Relaxed structures from a DFT study of tBuNH2 adsorbed on hydroxylated α-Al2O3(0001), with 15.3 bridging OH per nm²

They can include metastable forms and reference structures, such as a clean host or a free molecule. Learned potentials proposed many of the starting structures, and made any amorphous part.

The free adsorbate (C4H11N), relaxed in r2SCAN+rVV10:
16
C4H11N
C -1.432 -0.238 0.435
C -0.032 0.113 -0.058
C 0.789 0.715 1.078
C 0.662 -1.146 -0.591
N -0.178 1.152 -1.092
H -1.931 0.651 0.82
H -2.038 -0.644 -0.379
H -1.388 -0.989 1.226
H 0.911 -0.003 1.892
H 1.786 0.995 0.728
H 0.301 1.609 1.466
H 0.09 -1.581 -1.414
H 0.766 -1.907 0.186
H 1.662 -0.905 -0.963
H 0.736 1.4 -1.457
H -0.704 0.779 -1.877

A slab (Al49C4H32NO84), relaxed in r2SCAN+rVV10 with the first 35 atoms held:
170
Lattice="12.5758 0 0 -6.2879 10.891 0 0 0 28" pbc="T T F"
Al 0.001 0 5
Al 8.085 1.556 5
Al 3.594 3.112 5
Al -0.897 4.668 5
Al 7.187 6.224 5
Al 2.696 7.78 5
Al -1.796 9.335 5
O 11.002 0.59 5.137
O 1.299 1.069 5.137
O 3.871 1.453 5.137
O 6.511 2.146 5.137
O 9.383 2.625 5.137
O -0.621 3.009 5.137
O 2.019 3.702 5.137
O 4.892 4.181 5.137
O 7.464 4.565 5.137
O -2.472 5.258 5.137
O 0.401 5.737 5.137
O 2.972 6.121 5.137
O 5.612 6.814 5.137
O -4.091 7.293 5.137
O -1.519 7.677 5.137
O 1.121 8.369 5.137
O 3.994 8.848 5.137
O 6.565 9.233 5.137
O -3.37 9.925 5.137
O -0.498 10.404 5.137
O 2.074 10.789 5.137
Al 5.391 1.038 6.002
Al 0.899 2.594 6.002
Al 8.984 4.149 6.002
Al 4.492 5.705 6.002
Al 0.001 7.261 6.002
Al -4.49 8.817 6.002
Al 3.594 10.373 6.002
Al 2.696 0.519 6.28
Al 10.78 2.075 6.281
Al 6.289 3.631 6.28
Al 1.797 5.187 6.281
Al -2.694 6.742 6.281
Al 5.39 8.299 6.282
Al 0.899 9.854 6.281
O 4.276 0.065 7.281
O 6.789 0.559 7.278
O 9.598 0.933 7.279
O -0.216 1.621 7.281
O 2.298 2.115 7.278
O 5.107 2.488 7.278
O 7.868 3.177 7.281
O 10.382 3.671 7.277
O 0.615 4.044 7.279
O 3.376 4.733 7.281
O 5.89 5.227 7.278
O 8.699 5.601 7.278
O -1.115 6.289 7.279
O 1.4 6.783 7.278
O 4.207 7.156 7.281
O 6.969 7.845 7.281
O -3.093 8.339 7.278
O -0.283 8.713 7.279
O 2.479 9.4 7.281
O 4.992 9.894 7.279
O -4.775 10.269 7.28
Al 3.594 3.11 8.146
Al 0.001 -0.001 8.152
Al 8.087 1.554 8.151
Al -0.897 4.667 8.152
Al 7.187 6.222 8.151
Al 2.695 7.778 8.154
Al -1.795 9.333 8.15
Al 5.39 1.036 8.61
Al 0.895 2.596 8.612
Al 8.982 4.15 8.611
Al 4.487 5.707 8.612
Al -0.002 7.261 8.611
Al -4.494 8.818 8.611
Al 3.592 10.372 8.613
O 8.361 0.12 9.465
O 11.187 0.478 9.47
O 1.114 0.967 9.469
O 3.87 1.675 9.462
O 6.696 2.033 9.466
O 9.196 2.52 9.466
O -0.625 3.231 9.461
O 2.203 3.587 9.473
O 4.71 4.074 9.461
O 7.462 4.789 9.463
O -2.29 5.145 9.466
O 0.211 5.63 9.459
O 2.969 6.341 9.468
O 5.795 6.701 9.471
O 8.297 7.188 9.466
O -1.522 7.901 9.462
O 1.305 8.257 9.467
O 3.807 8.744 9.468
O 6.565 9.458 9.465
O -3.187 9.814 9.468
O -0.684 10.3 9.467
Al 2.696 0.518 10.384
Al 10.78 2.075 10.388
Al 6.295 3.63 10.382
Al 1.787 5.182 10.396
Al -2.693 6.74 10.385
Al 5.391 8.299 10.388
Al 0.9 9.85 10.387
Al 12.555 0.025 10.724
Al 8.064 1.574 10.722
Al 3.582 3.126 10.71
Al -0.919 4.687 10.723
Al 7.164 6.246 10.723
Al 2.672 7.793 10.728
Al -1.819 9.354 10.721
O 6.94 0.442 11.612
H 4.832 0.595 11.642
O 9.604 1.098 11.569
O -0.421 1.546 11.631
O 2.466 2.004 11.629
O 5.121 2.651 11.561
O 7.664 3.097 11.628
O -2.049 3.556 11.608
H 8.421 3.708 11.648
O 0.614 4.226 11.576
O 3.195 4.654 11.612
O 6.042 5.109 11.614
H 3.94 5.279 11.626
O 8.705 5.767 11.567
O -1.326 6.212 11.622
O 1.537 6.666 11.596
H -0.567 6.82 11.645
O 4.217 7.325 11.572
O 6.765 7.767 11.63
O -2.945 8.224 11.61
H 7.522 8.378 11.65
O -0.279 8.881 11.569
O 2.272 9.317 11.632
O 5.145 9.781 11.615
O -4.766 10.442 11.57
O -2.216 10.879 11.628
H 0.321 2.175 11.652
H 3.025 9.931 11.653
H 7.341 0.153 12.435
H 2.909 1.677 12.417
H -1.651 3.285 12.439
H 6.453 4.817 12.431
H -2.545 7.932 12.432
H 5.549 9.49 12.436
H 9.772 1.364 12.473
H 5.306 2.896 12.467
H 0.743 4.492 12.499
H 8.879 6.021 12.472
H 1.81 6.391 12.474
H 4.361 7.61 12.474
H -0.114 9.141 12.474
H -4.603 10.709 12.474
H 2.461 4.149 13.372
H 3.805 6.037 14.006
N 1.822 4.278 14.161
H 1.455 3.362 14.403
H 2.339 6.871 14.567
H 4.401 3.767 14.918
C 3.137 6.183 14.859
C 2.557 4.842 15.304
C 3.698 3.916 15.743
H 3.708 6.647 15.666
H 3.308 2.939 16.039
H 0.76 5.7 16.141
C 1.574 5.044 16.453
H 4.253 4.33 16.59
H 1.141 4.088 16.762
H 2.07 5.484 17.32

A slab (Al49C4H32NO84), relaxed in r2SCAN+rVV10 with the first 35 atoms held:
170
Lattice="12.5758 0 0 -6.2879 10.891 0 0 0 28" pbc="T T F"
Al 0.001 0 5
Al 8.085 1.556 5
Al 3.594 3.112 5
Al -0.897 4.668 5
Al 7.187 6.224 5
Al 2.696 7.78 5
Al -1.796 9.335 5
O 11.002 0.59 5.137
O 1.299 1.069 5.137
O 3.871 1.453 5.137
O 6.511 2.146 5.137
O 9.383 2.625 5.137
O -0.621 3.009 5.137
O 2.019 3.702 5.137
O 4.892 4.181 5.137
O 7.464 4.565 5.137
O -2.472 5.258 5.137
O 0.401 5.737 5.137
O 2.972 6.121 5.137
O 5.612 6.814 5.137
O -4.091 7.293 5.137
O -1.519 7.677 5.137
O 1.121 8.369 5.137
O 3.994 8.848 5.137
O 6.565 9.233 5.137
O -3.37 9.925 5.137
O -0.498 10.404 5.137
O 2.074 10.789 5.137
Al 5.391 1.038 6.002
Al 0.899 2.594 6.002
Al 8.984 4.149 6.002
Al 4.492 5.705 6.002
Al 0.001 7.261 6.002
Al -4.49 8.817 6.002
Al 3.594 10.373 6.002
Al 2.696 0.52 6.281
Al 10.78 2.075 6.281
Al 6.289 3.631 6.281
Al 1.797 5.187 6.281
Al -2.694 6.742 6.28
Al 5.39 8.298 6.281
Al 0.899 9.854 6.281
O 4.276 0.066 7.281
O 6.789 0.559 7.279
O 9.598 0.933 7.28
O -0.216 1.62 7.28
O 2.298 2.114 7.278
O 5.107 2.489 7.279
O 7.868 3.177 7.281
O 10.381 3.671 7.277
O 0.615 4.044 7.277
O 3.377 4.733 7.281
O 5.891 5.227 7.278
O 8.699 5.601 7.279
O -1.116 6.29 7.278
O 1.399 6.783 7.277
O 4.208 7.157 7.28
O 6.97 7.845 7.281
O -3.092 8.339 7.279
O -0.283 8.713 7.279
O 2.479 9.4 7.282
O 4.992 9.894 7.279
O -4.774 10.268 7.28
Al -1.794 9.334 8.15
Al 0.002 -0.001 8.151
Al 8.087 1.555 8.15
Al 3.594 3.11 8.152
Al -0.897 4.667 8.15
Al 7.187 6.222 8.15
Al 2.696 7.777 8.154
Al 5.388 1.039 8.611
Al 0.896 2.596 8.611
Al 8.981 4.15 8.611
Al 4.486 5.707 8.613
Al -0.002 7.26 8.61
Al -4.494 8.819 8.611
Al 3.591 10.372 8.612
O 8.361 0.12 9.465
O 11.186 0.478 9.47
O 1.113 0.967 9.467
O 3.871 1.676 9.465
O 6.695 2.033 9.469
O 9.195 2.52 9.466
O -0.628 3.229 9.455
O 2.206 3.587 9.467
O 4.708 4.077 9.466
O 7.463 4.789 9.464
O -2.291 5.144 9.469
O 0.21 5.63 9.454
O 2.968 6.342 9.466
O 5.796 6.702 9.47
O 8.299 7.189 9.467
O -1.52 7.902 9.464
O 1.304 8.258 9.469
O 3.807 8.744 9.469
O 6.565 9.457 9.465
O -3.187 9.814 9.469
O -0.684 10.301 9.467
Al 2.697 0.52 10.384
Al 10.78 2.076 10.384
Al 6.291 3.63 10.384
Al 1.786 5.177 10.397
Al -2.693 6.739 10.383
Al 5.391 8.299 10.387
Al 0.901 9.851 10.385
Al 12.555 0.025 10.724
Al 8.063 1.576 10.721
Al 3.572 3.137 10.723
Al -0.91 4.683 10.721
Al 7.164 6.245 10.721
Al 2.672 7.792 10.727
Al -1.819 9.356 10.72
O 6.943 0.441 11.615
H 4.827 0.6 11.645
O 9.604 1.1 11.569
O -0.419 1.549 11.63
O 2.458 1.998 11.621
H 0.323 2.179 11.642
O 5.115 2.655 11.568
O 7.664 3.097 11.63
O -2.044 3.556 11.612
O 0.62 4.221 11.558
O 3.177 4.657 11.631
O 6.046 5.11 11.615
H 3.924 5.279 11.64
O 8.705 5.77 11.574
O -1.318 6.215 11.619
O 1.532 6.67 11.591
H -0.557 6.82 11.617
O 4.217 7.323 11.57
O 6.766 7.767 11.63
O -2.942 8.223 11.613
H 7.519 8.381 11.648
O -0.28 8.884 11.576
O 2.273 9.318 11.632
O 5.146 9.781 11.615
H 3.028 9.931 11.649
O -4.767 10.437 11.569
O -2.216 10.877 11.63
H 8.419 3.71 11.651
H 7.358 0.15 12.43
H 2.892 1.69 12.421
H -1.628 3.266 12.428
H 6.462 4.816 12.429
H 1.831 6.352 12.446
H -2.528 7.933 12.429
H 5.554 9.487 12.432
H 9.768 1.378 12.47
H 5.286 2.928 12.469
H 0.784 4.454 12.495
H 8.856 6.061 12.473
H 4.378 7.589 12.475
H -0.126 9.187 12.47
H -4.599 10.709 12.471
H 0.116 7.082 13.823
H -1.424 5.172 13.882
N 1.155 4.671 14.298
H 2.124 4.948 14.426
H 1.117 3.678 14.513
C -1.161 4.959 14.921
C 0.407 6.904 14.86
H 1.44 7.241 14.989
H -1.261 3.884 15.104
C 0.265 5.424 15.206
H -0.224 7.511 15.513
H -1.87 5.471 15.576
C 0.624 5.185 16.674
H 0.543 4.124 16.923
H 1.649 5.506 16.878
H -0.041 5.74 17.34

A slab (Al49C4H32NO84), relaxed in r2SCAN+rVV10 with the first 35 atoms held:
170
Lattice="12.5758 0 0 -6.2879 10.891 0 0 0 28" pbc="T T F"
Al 0.001 0 5
Al 8.085 1.556 5
Al 3.594 3.112 5
Al -0.897 4.668 5
Al 7.187 6.224 5
Al 2.696 7.78 5
Al -1.796 9.335 5
O 11.002 0.59 5.137
O 1.299 1.069 5.137
O 3.871 1.453 5.137
O 6.511 2.146 5.137
O 9.383 2.625 5.137
O -0.621 3.009 5.137
O 2.019 3.702 5.137
O 4.892 4.181 5.137
O 7.464 4.565 5.137
O -2.472 5.258 5.137
O 0.401 5.737 5.137
O 2.972 6.121 5.137
O 5.612 6.814 5.137
O -4.091 7.293 5.137
O -1.519 7.677 5.137
O 1.121 8.369 5.137
O 3.994 8.848 5.137
O 6.565 9.233 5.137
O -3.37 9.925 5.137
O -0.498 10.404 5.137
O 2.074 10.789 5.137
Al 5.391 1.038 6.002
Al 0.899 2.594 6.002
Al 8.984 4.149 6.002
Al 4.492 5.705 6.002
Al 0.001 7.261 6.002
Al -4.49 8.817 6.002
Al 3.594 10.373 6.002
Al 2.695 0.52 6.281
Al 10.78 2.075 6.281
Al 6.288 3.631 6.282
Al 1.798 5.186 6.281
Al -2.694 6.742 6.281
Al 5.391 8.299 6.281
Al 0.899 9.854 6.28
O 4.275 0.065 7.281
O 6.789 0.56 7.278
O 9.597 0.933 7.278
O -0.217 1.622 7.279
O 2.298 2.116 7.277
O 5.106 2.489 7.28
O 7.868 3.177 7.282
O 10.381 3.671 7.278
O 0.615 4.045 7.278
O 3.377 4.733 7.281
O 5.891 5.227 7.279
O 8.699 5.601 7.28
O -1.114 6.289 7.281
O 1.4 6.782 7.278
O 4.209 7.156 7.279
O 6.971 7.844 7.281
O -3.092 8.338 7.278
O -0.283 8.711 7.278
O 2.479 9.4 7.28
O 4.992 9.894 7.277
O -4.774 10.267 7.279
Al -1.795 9.334 8.146
Al 0.001 0 8.151
Al 8.086 1.555 8.151
Al 3.594 3.111 8.154
Al -0.897 4.666 8.15
Al 7.187 6.222 8.152
Al 2.698 7.778 8.151
Al 5.385 1.039 8.612
Al 0.896 2.594 8.611
Al 8.98 4.15 8.612
Al 4.49 5.705 8.613
Al 0 7.26 8.61
Al -4.495 8.819 8.612
Al 3.592 10.373 8.611
O 8.361 0.121 9.463
O 11.184 0.477 9.465
O 1.109 0.963 9.458
O 3.866 1.674 9.467
O 6.693 2.033 9.471
O 9.196 2.521 9.466
O -0.623 3.234 9.462
O 2.203 3.59 9.467
O 4.705 4.076 9.468
O 7.463 4.79 9.465
O -2.289 5.146 9.468
O 0.214 5.632 9.466
O 2.971 6.343 9.465
O 5.797 6.702 9.47
O 8.3 7.19 9.468
O -1.52 7.898 9.462
O 1.307 8.256 9.466
O 3.807 8.743 9.466
O 6.562 9.454 9.462
O -3.187 9.81 9.472
O -0.68 10.297 9.461
Al 2.685 0.514 10.395
Al 10.781 2.072 10.384
Al 6.289 3.632 10.388
Al 1.799 5.182 10.387
Al -2.694 6.742 10.384
Al 5.391 8.299 10.388
Al 0.905 9.853 10.381
Al 12.556 0.02 10.723
Al 8.062 1.578 10.723
Al 3.57 3.124 10.728
Al -0.921 4.686 10.721
Al 7.165 6.248 10.725
Al 2.674 7.797 10.722
Al -1.808 9.35 10.71
O 6.941 0.441 11.615
H 4.837 0.613 11.624
O 9.603 1.099 11.566
O -0.428 1.545 11.621
O 2.434 1.998 11.595
H 0.331 2.153 11.644
O 5.115 2.657 11.57
O 7.663 3.099 11.629
O -2.047 3.556 11.61
O 0.62 4.213 11.569
O 3.17 4.649 11.632
O 6.043 5.113 11.614
O 8.708 5.774 11.57
O -1.318 6.211 11.628
O 1.55 6.665 11.612
H -0.558 6.818 11.642
O 4.215 7.322 11.569
O 6.765 7.77 11.631
O -2.924 8.227 11.628
O -0.269 8.874 11.561
O 2.275 9.321 11.627
O 5.137 9.78 11.608
H 3.031 9.932 11.647
O -4.776 10.452 11.579
O -2.195 10.877 11.611
H 8.42 3.71 11.65
H 3.924 5.263 11.653
H 7.508 8.397 11.654
H 7.355 0.147 12.43
H -1.647 3.265 12.432
H 6.444 4.822 12.436
H 1.951 6.377 12.435
H -2.484 7.903 12.418
H 5.536 9.508 12.439
H 9.778 1.353 12.472
H 2.702 1.72 12.475
H 5.262 2.931 12.475
H 0.784 4.473 12.474
H 8.872 6.04 12.474
H 4.383 7.587 12.473
H -0.086 9.124 12.467
H -4.648 10.739 12.495
H -2.921 10.415 13.39
H 4.835 1.309 14.007
N -3.561 10.586 14.169
H -3.967 9.69 14.426
H 3.417 2.261 14.497
C 4.156 1.53 14.835
H -1.045 9.924 15.018
C 3.471 0.25 15.311
H 4.735 1.981 15.642
C -1.756 10.156 15.816
H 1.72 1.263 16.067
H -2.221 9.221 16.139
C 2.476 0.562 16.424
H -1.195 10.564 16.662
H -4.321 10.543 16.752
H 2.979 0.997 17.289

A slab (Al49C4H32NO84), relaxed in r2SCAN+rVV10 with the first 35 atoms held:
170
Lattice="12.5758 0 0 -6.2879 10.891 0 0 0 28" pbc="T T F"
Al 0.001 0 5
Al 8.085 1.556 5
Al 3.594 3.112 5
Al -0.897 4.668 5
Al 7.187 6.224 5
Al 2.696 7.78 5
Al -1.796 9.335 5
O 11.002 0.59 5.137
O 1.299 1.069 5.137
O 3.871 1.453 5.137
O 6.511 2.146 5.137
O 9.383 2.625 5.137
O -0.621 3.009 5.137
O 2.019 3.702 5.137
O 4.892 4.181 5.137
O 7.464 4.565 5.137
O -2.472 5.258 5.137
O 0.401 5.737 5.137
O 2.972 6.121 5.137
O 5.612 6.814 5.137
O -4.091 7.293 5.137
O -1.519 7.677 5.137
O 1.121 8.369 5.137
O 3.994 8.848 5.137
O 6.565 9.233 5.137
O -3.37 9.925 5.137
O -0.498 10.404 5.137
O 2.074 10.789 5.137
Al 5.391 1.038 6.002
Al 0.899 2.594 6.002
Al 8.984 4.149 6.002
Al 4.492 5.705 6.002
Al 0.001 7.261 6.002
Al -4.49 8.817 6.002
Al 3.594 10.373 6.002
Al 2.696 0.519 6.28
Al 10.779 2.075 6.281
Al 6.289 3.631 6.281
Al 1.797 5.187 6.282
Al -2.694 6.742 6.281
Al 5.39 8.298 6.281
Al 0.899 9.854 6.281
O 4.275 0.065 7.281
O 6.788 0.559 7.276
O 9.598 0.932 7.279
O -0.217 1.621 7.281
O 2.297 2.116 7.278
O 5.105 2.489 7.278
O 7.867 3.177 7.279
O 10.382 3.671 7.278
O 0.614 4.044 7.281
O 3.376 4.733 7.281
O 5.89 5.227 7.278
O 8.7 5.601 7.278
O -1.114 6.289 7.281
O 1.399 6.782 7.279
O 4.208 7.157 7.28
O 6.97 7.845 7.281
O -3.092 8.338 7.278
O -0.283 8.712 7.279
O 2.479 9.399 7.28
O 4.992 9.894 7.278
O -4.774 10.268 7.279
Al -6.287 10.89 8.147
Al 8.085 1.555 8.152
Al 3.594 3.11 8.151
Al -0.898 4.666 8.154
Al 7.188 6.221 8.15
Al 2.696 7.779 8.151
Al -1.794 9.334 8.151
Al 5.388 1.038 8.611
Al 0.893 2.595 8.613
Al 8.98 4.148 8.611
Al 4.489 5.706 8.611
Al -0.002 7.26 8.612
Al -4.491 8.816 8.61
Al 3.589 10.376 8.612
O 8.354 0.118 9.457
O 11.188 0.475 9.472
O 1.116 0.963 9.464
O 3.869 1.677 9.463
O 6.692 2.033 9.466
O 9.193 2.518 9.458
O -0.625 3.229 9.469
O 2.201 3.589 9.471
O 4.704 4.077 9.466
O 7.461 4.79 9.462
O -2.288 5.146 9.466
O 0.214 5.632 9.469
O 2.971 6.346 9.465
O 5.795 6.703 9.468
O 8.298 7.188 9.466
O -1.52 7.899 9.465
O 1.305 8.257 9.47
O 3.808 8.747 9.468
O 6.565 9.455 9.462
O -3.185 9.812 9.467
O -0.686 10.299 9.466
Al 2.702 0.518 10.382
Al 10.767 2.069 10.399
Al 6.289 3.628 10.384
Al 1.798 5.187 10.388
Al -2.693 6.738 10.386
Al 5.391 8.298 10.382
Al 0.898 9.855 10.387
Al 12.563 0.017 10.712
Al 8.064 1.575 10.724
Al 3.571 3.134 10.723
Al -0.921 4.681 10.727
Al 7.163 6.242 10.721
Al 2.674 7.804 10.723
Al -1.817 9.353 10.721
O 6.934 0.443 11.609
H 4.828 0.596 11.648
O 9.597 1.109 11.561
O -0.402 1.542 11.623
O 2.45 1.997 11.614
H 0.344 2.167 11.636
O 5.111 2.655 11.567
O 7.656 3.1 11.622
O 10.515 3.557 11.591
H 8.417 3.705 11.645
O 0.622 4.213 11.576
O 3.172 4.655 11.63
O 6.037 5.112 11.61
H 3.928 5.266 11.65
O 8.703 5.77 11.569
O -1.322 6.205 11.632
O 1.553 6.669 11.615
O 4.217 7.331 11.569
O 6.767 7.767 11.628
O -2.941 8.221 11.612
H 7.529 8.373 11.64
O -0.277 8.877 11.569
O 2.274 9.326 11.629
O 5.164 9.782 11.633
H 3.014 9.957 11.644
O -4.76 10.431 11.563
O -2.217 10.876 11.628
H -0.569 6.821 11.652
H 7.334 0.173 12.44
H 2.861 1.706 12.431
H 6.44 4.819 12.431
H 1.96 6.378 12.434
H -2.538 7.932 12.434
H 5.621 9.445 12.409
H 9.743 1.291 12.505
H 5.286 2.911 12.472
H -1.784 3.283 12.468
H 0.772 4.505 12.474
H 8.867 6.037 12.473
H 4.378 7.602 12.472
H -0.109 9.146 12.471
H -4.578 10.681 12.468
H 11.443 0.984 13.4
N 10.727 1.009 14.131
H -0.24 3.107 14.133
H 10.476 0.047 14.338
H -1.868 3.642 14.604
C -0.977 3.108 14.942
H 0.712 0.972 15.103
C 11.249 1.674 15.333
H -0.551 3.652 15.787
C -0.074 0.968 15.864
H 9.258 2.162 16.012
H 5.991 10.82 16.119
C 10.152 1.666 16.393
H 9.885 0.641 16.663
H 0.318 1.459 16.759
H 10.48 2.178 17.299
